Relaxed crystal structures

TaTe2 (P63/mmc), relaxed in r2SCAN+D4:
{"group": "P6_3/mmc", "cell": {"a": 3.698, "c": 14.219}, "sites": [["Ta", "2b", 0, 0, 0.25], ["Te", "4f", "1/3", "2/3", 0.1224]]}

AsTe2 (P-3m1), relaxed in r2SCAN+D4:
{"group": "P-3m1", "cell": {"a": 3.824, "c": 6.876}, "sites": [["As", "1a", 0, 0, 0], ["Te", "2d", "1/3", "2/3", 0.2595]]}

SiTe2 (R-3m), relaxed in r2SCAN+D4:
{"group": "R-3m", "cell": {"a": 3.784, "c": 20.678}, "sites": [["Si", "3a", 0, 0, 0], ["Te", "6c", 0, 0, 0.2557]]}

RhTe2 (R-3m), relaxed in r2SCAN:
{"group": "R-3m", "cell": {"a": 3.861, "c": 18.418}, "sites": [["Rh", "3a", 0, 0, 0], ["Te", "6c", 0, 0, 0.2556]]}

MoTe2 (C2/m), relaxed in r2SCAN+D4:
{"group": "C2/m", "cell": {"a": 14.78, "b": 3.481, "c": 6.329, "beta": 102.87}, "sites": [["Mo", "4i", 0.7565, 0, 0.1838], ["Te", "4i", 0.8515, 0, 0.6241], ["Te", "4i", 0.3923, 0, 0.1549]]}

NbTe2 (C2/m), relaxed in r2SCAN:
{"group": "C2/m", "cell": {"a": 14.669, "b": 3.583, "c": 6.791, "beta": 112.26}, "sites": [["Nb", "4i", 0.7548, 0, 0.191], ["Te", "4i", 0.8541, 0, 0.6553], ["Te", "4i", 0.4017, 0, 0.1989]]}

MoTe2 (C2/m), relaxed in r2SCAN:
{"group": "C2/m", "cell": {"a": 16.269, "b": 3.572, "c": 9.793, "beta": 117.89}, "sites": [["Mo", "2a", 0, 0, 0], ["Mo", "4i", 0.3611, 0, 0.7097], ["Te", "4i", 0.0174, 0, 0.2973], ["Te", "4i", 0.2898, 0, 0.3851], ["Te", "4i", 0.3618, 0, 0.9753]]}
